Relaxed point defects in BaRb2Ta2O7 (I4/mmm)

Each is one defect in a periodic cell, named by the atoms that it adds and removes. Nearby atoms may have rearranged, and its site needn't be the most stable one. Unless it was free, the lattice is the bulk crystal's, which may come from another functional.

One O vacancy (Ba9O62Rb18Ta18, charge +2), loosely relaxed in r2SCAN:
107
Lattice="12.094 0 0 0 12.094 0 6.047 6.047 11.3687" pbc="T T T"
O 4.027 4.028 -0.001
O 8.066 4.027 -0.001
O 12.093 3.976 0.032
Ba 6.046 6.047 -0.001
O 8.065 8.066 -0.001
O 12.093 8.119 0.033
O -0.001 12.092 0.001
O 3.975 12.094 0.032
O 8.116 12.094 0.032
Ta 12.094 12.092 1.823
O 4.017 2.009 2.011
O 8.076 2.008 2.012
O 2.007 4.017 2.012
O 6.046 4.025 2.009
O 10.085 4.017 2.013
O 4.023 6.047 2.009
O 8.069 6.046 2.009
O 12.093 6.047 2.024
O 2.007 8.078 2.012
O 6.046 8.07 2.009
O 10.084 8.077 2.012
O 4.015 10.086 2.012
O 8.077 10.085 2.012
O 6.046 12.093 2.024
O 12.091 1.945 2.127
O 12.091 10.153 2.128
O 1.942 12.096 2.126
O 10.148 12.096 2.125
Ta 4.035 4.035 2.163
Ta 8.058 4.035 2.163
Ta 12.094 4.04 2.172
Ta 12.093 8.043 2.171
Ta 4.034 8.058 2.163
Ta 8.058 8.058 2.163
Ta 4.047 12.094 2.171
Ta 8.051 12.094 2.172
O 4.021 4.021 4.009
O 8.071 4.021 4.009
O 12.094 4.013 4.018
O 4.02 8.071 4.009
O 8.071 8.072 4.009
O 12.094 8.082 4.017
O 4.011 12.094 4.017
O 8.081 12.094 4.018
Rb 6.046 6.047 4.389
Rb 10.073 6.045 4.427
Rb 14.112 6.045 4.426
Rb 10.042 10.041 4.393
Rb 14.144 10.043 4.391
Rb 6.045 10.074 4.426
Rb 6.045 14.112 4.426
Rb 10.042 14.145 4.393
Rb 14.145 14.144 4.392
Rb 4.011 4.011 6.938
Rb 8.081 4.011 6.937
Rb 4.011 8.082 6.937
Rb 8.082 8.083 6.937
Rb 12.094 4.042 6.959
Rb 12.094 8.052 6.959
Rb 4.041 12.093 6.959
Rb 8.052 12.094 6.959
Rb 12.093 12.093 7.044
O 6.046 6.047 7.264
O 10.09 10.09 7.347
O 14.097 10.09 7.347
O 10.089 14.098 7.347
O 14.097 14.097 7.347
O 10.074 6.046 7.367
O 14.113 6.046 7.367
O 6.046 10.074 7.367
O 6.046 14.112 7.367
Ta 6.046 6.047 9.078
Ta 10.076 6.047 9.204
Ta 14.111 6.046 9.204
Ta 6.046 10.076 9.204
Ta 10.081 10.081 9.195
Ta 14.106 10.081 9.195
Ta 6.046 14.111 9.204
Ta 10.081 14.106 9.195
Ta 14.106 14.106 9.195
O 8.039 6.047 9.353
O 12.093 6.046 9.393
O 16.148 6.048 9.354
O 6.047 8.04 9.354
O 10.076 8.062 9.362
O 14.11 8.062 9.361
O 8.062 10.077 9.362
O 12.093 10.084 9.356
O 16.125 10.077 9.362
O 6.046 12.094 9.394
O 10.083 12.094 9.356
O 14.103 12.094 9.356
O 8.062 14.11 9.362
O 12.093 14.104 9.356
O 16.125 14.11 9.363
O 6.047 16.148 9.352
O 10.076 16.125 9.362
O 14.11 16.125 9.363
Ba 8.112 8.111 11.337
Ba 16.075 8.111 11.337
Ba 8.111 16.075 11.336
Ba 16.075 16.075 11.336
Ba 12.094 8.069 11.367
Ba 8.069 12.093 11.367
Ba 16.117 12.092 11.367
O 10.074 14.113 11.367
Ba 12.093 16.118 11.367

One Ba vacancy (Ba8O63Rb18Ta18, charge -2), loosely relaxed in r2SCAN:
107
Lattice="12.094 0 0 0 12.094 0 6.047 6.047 11.3687" pbc="T T T"
O 8.123 3.966 -0.001
Ba 2.042 6.047 -0.001
O 3.968 8.123 0.002
O 8.061 12.091 -0.001
O 4.023 2.006 2.004
O 8.067 2.005 2.006
O 12.092 2.009 2.011
O 2.004 4.024 2.004
O 6.044 3.986 2.011
O 10.085 4.024 2.006
O 3.986 6.045 2.011
O 8.104 6.046 2.011
O 12.091 6.045 2.007
O 2.004 8.067 2.006
O 6.046 8.105 2.011
O 10.085 8.067 2.003
O 4.024 10.087 2.006
O 8.068 10.086 2.004
O 12.092 10.081 2.011
O 2.009 12.092 2.011
O 6.045 12.092 2.007
O 10.082 12.092 2.011
Ta 4.066 4.062 2.109
Ta 8.028 4.064 2.109
Ta 4.066 8.024 2.106
Ta 8.028 8.027 2.109
Ta 12.094 4.032 2.157
Ta 12.094 8.058 2.158
Ta 4.032 12.091 2.158
Ta 8.058 12.092 2.157
Ta 12.092 12.092 2.163
O 4.031 4.032 3.976
O 8.057 4.032 3.976
O 12.094 4.03 4.015
O 4.033 8.057 3.974
O 8.059 8.057 3.975
O 12.091 8.061 4.015
O 4.029 12.094 4.016
O 8.062 12.091 4.015
O 12.093 12.092 4.017
Rb 6.045 6.045 4.385
Rb 10.062 6.044 4.385
Rb 14.124 6.046 4.384
Rb 6.044 10.061 4.384
Rb 10.06 10.059 4.395
Rb 14.127 10.058 4.393
Rb 6.046 14.122 4.384
Rb 10.059 14.126 4.392
Rb 14.125 14.124 4.393
Rb 4.012 4.013 6.973
Rb 8.077 4.014 6.972
Rb 12.093 4.017 6.98
Rb 4.013 8.079 6.972
Rb 8.081 8.081 6.973
Rb 12.093 8.079 6.981
Rb 4.015 12.094 6.981
Rb 8.077 12.093 6.98
Rb 12.093 12.094 6.98
O 6.046 6.046 7.348
O 14.108 6.044 7.35
O 6.047 14.108 7.35
O 10.077 6.043 7.35
O 6.043 10.076 7.35
O 10.08 10.08 7.392
O 14.104 10.079 7.391
O 10.081 14.105 7.389
O 14.106 14.105 7.39
Ta 6.045 6.046 9.202
Ta 14.105 6.049 9.207
Ta 10.079 6.051 9.208
Ta 6.05 10.08 9.207
Ta 6.04 14.106 9.207
Ta 10.117 10.119 9.259
Ta 14.079 10.116 9.257
Ta 10.104 14.081 9.255
Ta 14.067 14.078 9.258
O 8.056 6.044 9.354
O 12.093 6.042 9.358
O 16.129 6.044 9.354
O 10.071 8.049 9.36
O 14.113 8.049 9.36
O 6.045 8.056 9.354
O 12.092 10.032 9.356
O 8.049 10.069 9.36
O 16.13 10.069 9.361
O 6.046 12.092 9.359
O 10.034 12.092 9.355
O 14.152 12.091 9.354
O 8.054 14.112 9.361
O 16.136 14.113 9.36
O 12.092 14.15 9.354
O 6.047 16.128 9.354
O 10.071 16.13 9.361
O 14.115 16.13 9.36
Ba 8.065 8.065 11.367
Ba 12.094 8.089 11.367
Ba 16.12 8.065 11.366
O 10.013 10.014 11.366
O 18.138 10.076 11.367
Ba 16.096 12.093 11.366
O 6.047 14.108 11.367
O 14.171 14.169 11.363
Ba 8.065 16.12 11.367
Ba 12.091 16.097 11.367
Ba 16.119 16.12 11.366
O 6.045 18.139 11.367
O 10.077 18.138 11.367

One interstitial Rb atom (Ba9O63Rb19Ta18, charge +1), loosely relaxed in r2SCAN:
109
Lattice="12.094 0 0 0 12.094 0 6.047 6.047 11.3687" pbc="T T T"
Ba 10.078 6.065 0.034
O 8.068 8.061 0.037
O 12.086 8.062 0.038
Ba 10.078 10.056 0.035
O 8.033 2.015 1.938
O 12.123 2.015 1.937
O 4.03 2.014 1.976
O 2.026 4.031 1.965
O 6.035 4.031 1.964
O 10.077 3.995 1.988
O 4.03 6.045 1.997
O 8.065 6.039 2.03
O 12.09 6.039 2.03
O 2.017 8.062 2.012
O 6.044 8.062 2.013
O 4.031 10.078 1.997
O 8.065 10.086 2.03
O 12.089 10.087 2.031
O 2.027 12.093 1.965
O 6.034 12.094 1.966
O 10.077 12.129 1.988
Ta 4.031 4.027 2.142
Ta 8.029 4.002 2.12
Ta 12.127 4.004 2.119
O 10.077 8.062 2.079
Ta 4.031 12.095 2.143
Ta 8.029 12.113 2.12
Ta 12.128 12.115 2.118
Ta 4.032 8.061 2.168
Ta 8.052 8.057 2.179
Ta 12.105 8.06 2.179
O 4.031 4.025 3.984
O 8.002 3.953 3.974
O 12.152 3.953 3.973
O 4.03 8.06 4.015
O 8.01 8.061 4.038
O 12.146 8.061 4.038
O 4.03 12.096 3.985
O 8.002 12.169 3.973
O 12.152 12.17 3.972
Rb 10.077 5.62 4.176
Rb 10.077 10.497 4.172
Rb 6.031 6.019 4.409
Rb 14.123 6.02 4.41
Rb 6.032 10.098 4.409
Rb 14.122 10.099 4.41
Rb 6.007 14.108 4.423
Rb 10.077 14.108 4.394
Rb 14.148 14.109 4.423
Rb 10.08 8.059 5.682
Rb 4.031 3.992 6.938
Rb 4.032 12.13 6.94
Rb 8.041 4.017 6.954
Rb 12.119 4.017 6.954
Rb 4.033 8.061 6.97
Rb 8.041 12.106 6.954
Rb 12.118 12.105 6.955
Rb 7.639 8.062 7.188
Rb 12.522 8.062 7.188
O 10.074 5.993 7.325
O 10.077 10.127 7.323
O 10.079 14.107 7.348
O 5.968 5.986 7.39
O 14.184 5.986 7.391
O 5.97 10.136 7.39
O 14.185 10.138 7.39
O 6.042 14.109 7.378
O 14.114 14.108 7.378
Ta 6.031 6.012 9.244
Ta 10.086 6.036 9.183
Ta 14.142 6.012 9.245
Ta 6.027 10.11 9.244
Ta 10.082 10.089 9.181
Ta 14.138 10.11 9.244
Ta 6.044 14.107 9.22
Ta 10.078 14.109 9.195
Ta 14.112 14.108 9.22
O 8.049 6.049 9.334
O 12.096 6.049 9.332
O 10.075 8.06 9.286
O 8.053 10.073 9.335
O 12.098 10.073 9.335
O 16.122 6.016 9.427
O 6.009 8.062 9.375
O 14.143 8.062 9.376
O 16.123 10.106 9.426
O 6.045 12.105 9.398
O 10.076 12.093 9.352
O 14.107 12.105 9.398
O 8.06 14.108 9.365
O 12.094 14.109 9.365
O 16.124 14.109 9.387
O 6.044 16.111 9.398
O 10.075 16.12 9.351
O 14.107 16.112 9.398
O 10.075 6.052 11.325
Ba 8.082 8.062 11.328
Ba 12.077 8.06 11.329
O 10.076 10.069 11.329
Ba 16.126 8.06 11.366
O 6.059 10.093 11.366
O 14.093 10.092 11.366
Ba 8.076 12.107 11.364
Ba 12.081 12.107 11.365
O 10.077 14.108 11.365
Ba 8.076 16.11 11.365
Ba 12.082 16.11 11.366
O 6.058 18.126 11.366
O 14.091 18.127 11.365

One interstitial Ba atom (Ba10O63Rb18Ta18, charge +2), loosely relaxed in r2SCAN:
109
Lattice="12.094 0 0 0 12.094 0 6.047 6.047 11.3687" pbc="T T T"
Ba 10.078 1.974 0
O 8.061 12.072 0.027
O 12.096 12.071 0.026
O 2.027 4.011 1.933
O 6.034 4.012 1.933
O 4.031 6.027 1.938
O 8.036 6.03 1.93
O 12.121 6.03 1.931
O 10.078 8.038 1.946
O 4.031 2 1.972
O 8.065 1.996 2.011
O 12.09 1.995 2.011
O 10.077 4.043 1.954
O 2.021 8.041 1.959
O 6.041 8.041 1.958
O 8.092 10.047 1.988
O 12.065 10.046 1.988
O 4.03 10.054 1.973
O 10.079 12.043 2.02
O 2.011 12.07 2.01
O 6.052 12.07 2.011
Ta 4.032 4.02 2.117
Ta 8.029 4.034 2.092
Ta 12.129 4.034 2.093
Ta 4.031 8.038 2.112
Ta 8.014 8.006 2.058
Ta 12.141 8.006 2.057
Ta 4.028 12.08 2.142
Ta 8.038 12.091 2.123
Ta 12.113 12.091 2.124
O 8.002 4.074 3.942
O 12.151 4.073 3.943
O 8.106 8.059 3.939
O 12.048 8.058 3.938
O 4.031 4.031 3.955
O 4.031 8.023 3.952
Ba 10.077 9.803 3.957
O 8.117 11.995 4.005
O 12.041 11.994 4.005
O 4.031 12.081 3.991
Rb 10.076 2.36 4.114
Rb 6.039 6.049 4.392
Rb 10.077 6.002 4.371
Rb 14.116 6.047 4.39
Rb 6.012 10.031 4.368
Rb 14.142 10.028 4.367
Rb 6.043 14.108 4.372
Rb 14.113 14.108 4.371
Rb 10.083 12.175 5.873
Rb 8.025 4.04 6.916
Rb 12.132 4.04 6.916
Rb 4.032 4.059 6.898
Rb 4.032 7.983 6.902
Rb 8.028 8.01 6.929
Rb 12.129 8.012 6.928
Rb 4.035 12.073 6.945
Rb 7.521 12.045 7.085
Rb 12.647 12.045 7.077
O 10.075 9.951 7.245
O 10.079 6.015 7.322
O 10.076 14.264 7.307
O 6.041 6.027 7.354
O 14.115 6.027 7.352
O 5.936 9.968 7.367
O 14.222 9.966 7.368
O 5.957 14.161 7.36
O 14.202 14.164 7.361
Ta 10.082 10.049 9.114
Ta 6.046 6.025 9.189
Ta 10.077 6.029 9.162
Ta 14.108 6.028 9.188
Ta 6.022 10.013 9.216
Ta 14.141 10.016 9.218
O 10.076 12.077 9.181
Ta 6.026 14.123 9.206
Ta 10.079 14.115 9.15
Ta 14.133 14.126 9.206
O 8.061 6.027 9.345
O 12.095 6.027 9.345
O 10.077 8.04 9.314
O 8.052 10.061 9.277
O 12.1 10.063 9.274
O 6.007 12.071 9.341
O 14.148 12.071 9.34
O 8.051 14.082 9.306
O 12.103 14.082 9.304
O 16.124 6.026 9.364
O 6.047 8.024 9.387
O 14.107 8.024 9.388
O 16.124 10.024 9.422
O 16.125 14.115 9.408
O 6.048 16.115 9.379
O 10.078 16.115 9.362
O 14.106 16.116 9.38
Ba 8.09 8.039 11.326
Ba 12.066 8.038 11.326
O 6.068 10.045 11.344
O 14.086 10.045 11.344
O 10.079 10.072 11.262
Ba 8.095 12.06 11.278
Ba 12.062 12.062 11.277
Ba 16.126 12.066 11.329
O 10.077 14.074 11.301
O 14.092 14.097 11.35
Ba 8.083 16.123 11.333
Ba 12.071 16.124 11.333
Ba 16.125 16.13 11.342
O 6.063 14.097 11.35
O 10.078 18.131 11.36

One interstitial Ta atom (Ba9O63Rb18Ta19, charge +5), loosely relaxed in r2SCAN:
109
Lattice="12.094 0 0 0 12.094 0 6.047 6.047 11.3687" pbc="T T T"
Ba 10.078 6.021 0.02
Ba 10.078 10.099 0.024
O 8.067 8.059 0.195
O 12.089 8.061 0.193
O 8.023 2.015 1.91
O 12.132 2.015 1.911
O 2.055 4.039 1.939
O 6.006 4.039 1.938
O 2.055 12.083 1.937
O 6.006 12.084 1.936
O 4.03 2.014 1.964
O 10.077 3.995 1.967
O 4.03 6.043 1.981
O 4.031 10.077 1.984
O 10.077 12.128 1.971
Ta 8.023 3.996 2.126
Ta 12.133 3.995 2.126
O 8.066 6.073 2.131
O 12.09 6.073 2.131
Ta 8.087 8.062 2.069
O 10.078 8.059 2.101
Ta 12.07 8.062 2.068
O 8.067 10.05 2.129
O 12.089 10.05 2.129
Ta 8.021 12.128 2.127
Ta 12.134 12.128 2.127
Ta 4.031 4.034 2.235
O 1.967 8.062 2.178
Ta 4.031 8.059 2.221
O 6.095 8.062 2.18
Ta 4.031 12.088 2.236
O 7.973 3.928 3.96
O 12.181 3.928 3.96
O 4.031 4.054 4.034
O 4.03 8.057 4.043
O 4.031 12.071 4.035
O 7.969 12.196 3.96
O 12.185 12.197 3.961
Rb 10.078 5.573 4.17
Rb 10.079 10.57 4.183
Rb 6.102 6.059 4.442
Rb 14.055 6.057 4.441
Rb 6.1 10.063 4.442
Rb 14.057 10.064 4.441
Rb 6.019 14.11 4.448
Rb 10.077 14.111 4.392
Rb 14.137 14.109 4.446
O 8.602 8.075 4.542
O 11.555 8.074 4.543
Ta 10.078 8.077 5.712
Rb 4.03 4.002 6.909
Rb 8.076 4.086 6.919
Rb 12.079 4.088 6.92
O 10.078 6.583 6.859
O 10.077 9.558 6.91
Rb 8.068 12.042 6.916
Rb 12.087 12.04 6.915
Rb 4.03 12.119 6.907
Rb 4.031 8.058 6.968
Rb 7.56 8.054 7.192
Rb 12.596 8.054 7.191
O 6.066 14.11 7.322
O 10.078 14.111 7.312
O 14.087 14.109 7.322
O 5.938 5.95 7.405
O 14.217 5.951 7.407
O 5.936 10.164 7.402
O 14.219 10.165 7.402
Ta 6.05 14.108 9.12
Ta 10.078 14.108 9.134
Ta 14.105 14.107 9.12
Ta 6.012 6.003 9.24
O 8.086 6.045 9.237
O 12.068 6.045 9.238
Ta 14.146 6.003 9.241
Ta 6.012 10.116 9.235
O 8.083 10.069 9.228
O 12.071 10.069 9.227
Ta 14.145 10.116 9.236
O 10.077 12.041 9.167
O 10.076 16.168 9.183
Ta 10.078 6.07 9.292
O 10.077 8.051 9.277
Ta 10.078 10.048 9.257
O 6.006 8.059 9.397
O 14.149 8.059 9.398
O 6.054 12.133 9.421
O 14.1 12.132 9.421
O 8.059 14.104 9.373
O 12.095 14.105 9.374
O 16.124 14.107 9.394
O 6.054 16.081 9.426
O 14.101 16.081 9.427
O 16.125 6.003 9.457
O 16.125 10.115 9.455
O 10.078 10.071 11.149
O 10.076 6.042 11.172
Ba 8.042 8.068 11.338
Ba 12.113 8.068 11.338
Ba 16.125 8.061 11.367
O 6.102 10.135 11.366
O 14.052 10.136 11.366
Ba 8.09 12.106 11.358
Ba 12.066 12.106 11.358
O 10.078 14.105 11.362
Ba 8.084 16.099 11.363
Ba 12.072 16.099 11.364
O 6.102 18.081 11.367
O 14.053 18.08 11.367

O in place of one Rb atom (Ba9O64Rb17Ta18, charge +1), loosely relaxed in r2SCAN:
108
Lattice="12.094 0 0 0 12.094 0 6.047 6.047 11.3687" pbc="T T T"
Ba 6.049 2.007 0.002
O 4.041 4.026 0.021
O 8.059 4.027 0.019
Ba 10.103 6.003 0
Ba 6.047 10.138 0.042
Ba 6.047 5.954 0.064
O 12.097 10.05 1.945
O 4.026 1.99 1.994
O 8.075 1.991 1.993
O 12.097 2.001 1.985
O 2.016 4.019 1.996
O 10.085 4.02 1.996
O 4.036 6.045 2.023
O 8.065 6.044 2.022
O 12.098 6.039 1.982
O 2.028 8.045 1.989
O 6.051 8.047 1.978
O 10.075 8.045 1.993
O 4.039 10.049 1.995
O 8.061 10.049 1.995
O 2.023 12.071 1.963
O 6.05 12.084 2.02
O 10.077 12.071 1.962
O 6.051 4.002 2.051
Ta 12.097 4.01 2.149
Ta 12.097 12.076 2.121
Ta 4.021 4 2.173
Ta 8.08 4 2.175
Ta 4.029 8.054 2.22
Ta 8.072 8.054 2.221
Ta 12.098 8.052 2.153
Ta 4.021 12.083 2.166
Ta 8.08 12.083 2.167
O 12.096 12.052 3.942
O 3.997 3.993 4.022
O 8.103 3.993 4.023
O 12.097 4.028 3.994
O 4.039 8.064 4.042
O 8.062 8.064 4.044
O 12.099 8.053 3.987
O 4.006 12.077 4.007
O 8.095 12.078 4.007
Rb 6.05 5.996 4.412
Rb 10.084 6.04 4.393
Rb 14.11 6.039 4.394
Rb 6.051 10.105 4.428
Rb 6.05 14.084 4.395
Rb 10.148 10.12 4.485
Rb 14.045 10.121 4.486
Rb 10.183 14.035 4.478
Rb 14.011 14.035 4.474
Rb 12.096 4.285 6.856
Rb 8.04 8.061 6.95
Rb 12.098 8.13 6.938
Rb 4.002 4.013 6.959
Rb 8.094 4.016 6.961
Rb 4.058 8.063 6.951
Rb 3.947 12.097 6.956
Rb 8.147 12.094 6.957
O 12.102 13.229 7.115
O 6.047 5.991 7.328
O 10.051 6.074 7.344
O 14.146 6.072 7.345
O 6.05 10.113 7.333
O 6.051 14.084 7.304
O 10.039 10.031 7.359
O 14.154 10.035 7.36
O 10.847 13.991 7.396
O 13.356 13.993 7.392
Ta 6.049 6.037 9.18
Ta 10.079 6.071 9.192
Ta 14.113 6.071 9.192
Ta 6.049 10.074 9.179
Ta 10.099 10.092 9.179
Ta 14.092 10.092 9.18
Ta 6.041 14.091 9.151
O 8.14 14.087 9.184
O 16.065 14.087 9.188
O 8.066 6.01 9.342
O 12.099 6.023 9.328
O 16.129 6.01 9.345
O 6.052 8.044 9.315
O 6.053 12.09 9.335
O 6.053 16.09 9.321
O 10.097 16.062 9.266
O 14.104 16.061 9.269
O 10.081 8.044 9.375
O 14.116 8.044 9.373
O 12.098 10.034 9.371
O 8.064 10.071 9.361
O 16.132 10.07 9.362
O 10.069 12.088 9.368
O 14.131 12.091 9.371
Ta 10.137 14.087 9.396
Ta 14.046 14.086 9.4
O 12.102 14.086 9.684
O 6.052 6.027 11.321
Ba 8.068 8.061 11.345
Ba 16.127 8.061 11.345
O 6.052 14.088 11.286
O 10.021 14.097 11.319
O 14.179 14.098 11.324
Ba 8.048 16.126 11.348
Ba 16.147 16.128 11.349
O 10.09 18.087 11.338
O 14.103 18.087 11.339
O 6.05 10.067 11.354
Ba 8.044 12.051 11.367

O in place of one Rb atom (Ba9O64Rb17Ta18, charge -1), loosely relaxed in r2SCAN:
108
Lattice="12.094 0 0 0 12.094 0 6.047 6.047 11.3687" pbc="T T T"
O 8.066 0.012 0
O 8.07 4.043 0.009
Ba 6.065 6.073 0.001
O 8.068 8.068 0.023
O 12.091 8.065 0.002
O 4.042 12.089 0.013
O 4.035 8.132 0.055
O 4.042 2.042 1.975
O 8.071 2.029 2.001
O 12.1 2.036 1.975
O 2.03 4.048 1.978
O 6.049 4.048 1.998
O 10.092 4.045 1.992
O 4.038 6.053 1.995
O 8.075 6.057 2.024
O 12.097 6.057 2.007
O 2.017 8.071 2.01
O 6.053 8.072 2.029
O 10.085 8.075 2.014
O 4.037 10.102 2.047
O 8.066 10.094 2.01
O 12.102 10.09 1.983
O 2.025 12.118 1.979
O 6.054 12.114 2.01
O 10.082 12.109 1.985
Ta 12.102 12.11 2.135
Ta 4.034 4.04 2.158
Ta 8.078 4.039 2.155
Ta 12.101 4.039 2.15
Ta 4.032 8.084 2.163
Ta 8.073 8.082 2.169
Ta 12.1 8.082 2.158
Ta 4.033 12.11 2.151
Ta 8.074 12.109 2.157
O 4.027 4.035 3.997
O 8.079 4.03 4.009
O 12.112 4.036 3.998
O 4.025 8.066 4.022
O 8.07 8.082 4.02
O 12.107 8.078 4.007
O 4.032 12.142 4.005
O 8.067 12.112 4.005
O 12.108 12.113 3.96
Rb 6.049 6.05 4.383
Rb 10.091 6.067 4.409
Rb 14.113 6.053 4.396
Rb 6.04 10.098 4.395
Rb 6.052 14.126 4.397
Rb 14.07 10.149 4.468
Rb 10.14 10.15 4.48
Rb 10.142 14.052 4.495
Rb 14.062 14.073 4.472
Rb 4.035 4.032 6.95
Rb 7.929 7.962 6.911
Rb 12.235 8.025 6.914
Rb 7.983 12.147 6.915
Rb 8.071 4.046 6.968
Rb 12.084 3.989 6.965
Rb 4.036 8.053 6.956
Rb 3.982 12.118 6.95
O 10.095 6.071 7.344
O 10.036 9.511 7.264
O 6.024 10.093 7.333
O 14.177 10.051 7.349
O 6.014 6.014 7.359
O 14.136 6.015 7.358
O 10.38 10.949 7.354
O 6.034 14.141 7.357
O 10.025 14.136 7.372
O 14.148 14.166 7.359
Ta 6.045 6.043 9.216
Ta 14.115 6.046 9.21
Ta 10.088 6.083 9.192
Ta 6.045 10.094 9.183
Ta 10.112 10.144 9.194
Ta 14.098 10.103 9.172
Ta 6.043 14.12 9.209
Ta 10.093 14.108 9.195
Ta 14.09 14.103 9.184
O 8.062 6.053 9.341
O 6.066 8.079 9.331
O 8.103 10.133 9.273
O 6.049 12.108 9.345
O 12.108 6.057 9.354
O 16.132 6.061 9.372
O 10.08 8.056 9.419
O 14.129 8.066 9.355
O 12.106 10.04 9.356
O 16.142 10.092 9.369
O 14.133 12.1 9.368
O 8.053 14.132 9.377
O 16.126 14.117 9.375
O 12.101 14.156 9.379
O 6.043 16.135 9.375
O 10.084 16.149 9.366
O 14.122 16.133 9.384
O 10.075 12.164 9.536
O 6.054 6.068 11.342
Ba 8.076 8.081 11.337
Ba 16.125 8.082 11.35
O 6.082 10.094 11.342
O 10.089 10.091 11.28
Ba 12.105 8.072 11.353
Ba 8.061 12.12 11.363
Ba 16.126 12.107 11.362
Ba 8.081 16.137 11.356
Ba 12.093 16.14 11.366
Ba 16.12 16.125 11.365

O in place of one Rb atom (Ba9O64Rb17Ta18, charge +2, atomic moments summing to 0.9 μB), loosely relaxed in r2SCAN:
108
Lattice="12.094 0 0 0 12.094 0 6.047 6.047 11.3687" pbc="T T T"
Ba 6.05 2.009 0.004
O 4.039 4.042 0.027
O 8.062 4.043 0.027
Ba 1.981 5.991 0.014
Ba 10.12 5.991 0.015
Ba 6.05 10.158 0.041
Ba 6.05 5.942 0.078
O 4.028 1.992 1.99
O 8.073 1.993 1.99
O 12.097 2.007 1.978
O 2.016 4.024 2.002
O 6.05 4.009 2.047
O 10.085 4.024 2.004
O 12.097 6.044 1.994
O 4.037 6.064 2.028
O 8.064 6.064 2.03
O 2.036 8.054 2.003
O 6.051 8.055 1.991
O 10.065 8.054 2.002
O 4.039 10.044 2
O 8.061 10.044 1.998
O 12.097 10.058 1.969
O 2.024 12.074 1.971
O 6.05 12.082 2.009
O 10.076 12.074 1.97
Ta 12.097 12.09 2.135
Ta 4.023 4.005 2.173
Ta 8.077 4.005 2.173
Ta 12.097 4.012 2.163
Ta 12.097 8.056 2.168
Ta 4.023 12.085 2.17
Ta 8.077 12.085 2.17
Ta 4.028 8.059 2.281
Ta 8.073 8.059 2.281
O 4.002 3.999 4.02
O 8.099 3.998 4.02
O 12.098 4.015 4.007
O 12.096 8.053 3.994
O 4.015 12.08 4.005
O 8.085 12.079 4.005
O 12.096 12.095 3.955
O 4.039 8.074 4.087
O 8.065 8.075 4.087
Rb 6.05 5.979 4.438
Rb 10.089 6.031 4.41
Rb 14.105 6.033 4.41
Rb 6.05 14.094 4.398
Rb 10.13 14.064 4.381
Rb 14.063 14.063 4.381
Rb 6.05 10.125 4.457
Rb 10.156 10.131 4.498
Rb 14.038 10.133 4.497
Rb 12.098 4.271 6.905
Rb 12.098 8.131 6.929
Rb 4.025 4.031 6.968
Rb 8.074 4.031 6.969
Rb 4.055 8.068 6.966
Rb 8.046 8.066 6.967
Rb 3.97 12.087 6.96
Rb 8.132 12.087 6.959
O 12.099 13.096 7.029
O 10.949 13.803 7.235
O 13.25 13.803 7.234
O 6.049 6.002 7.33
O 10.056 6.07 7.34
O 14.139 6.072 7.34
O 6.051 10.115 7.341
O 6.051 14.087 7.313
O 10.061 10.062 7.363
O 14.133 10.063 7.363
Ta 6.05 6.041 9.174
Ta 10.079 6.085 9.185
Ta 14.115 6.086 9.185
Ta 6.05 10.077 9.18
Ta 10.101 10.095 9.178
Ta 14.092 10.095 9.178
Ta 6.048 14.092 9.157
O 8.136 14.086 9.195
O 16.061 14.084 9.195
O 10.117 16.034 9.215
O 14.083 16.034 9.215
O 8.07 6.006 9.344
O 12.098 6.022 9.331
O 16.125 6.007 9.346
O 6.051 8.047 9.319
O 6.05 16.092 9.333
O 10.081 8.047 9.364
O 14.114 8.048 9.365
O 12.097 10.043 9.395
O 8.068 10.075 9.363
O 16.127 10.076 9.362
O 6.052 12.096 9.352
O 10.077 12.105 9.362
O 14.119 12.105 9.361
Ta 10.113 14.089 9.455
Ta 14.081 14.089 9.455
O 12.099 14.081 9.589
O 6.051 6.03 11.324
Ba 8.063 8.063 11.345
Ba 16.131 8.064 11.345
O 6.051 14.096 11.291
O 10.021 14.116 11.309
O 14.175 14.116 11.31
O 10.087 18.075 11.325
O 14.106 18.076 11.325
O 6.05 10.073 11.362
Ba 8.028 16.149 11.361
Ba 16.167 16.149 11.361
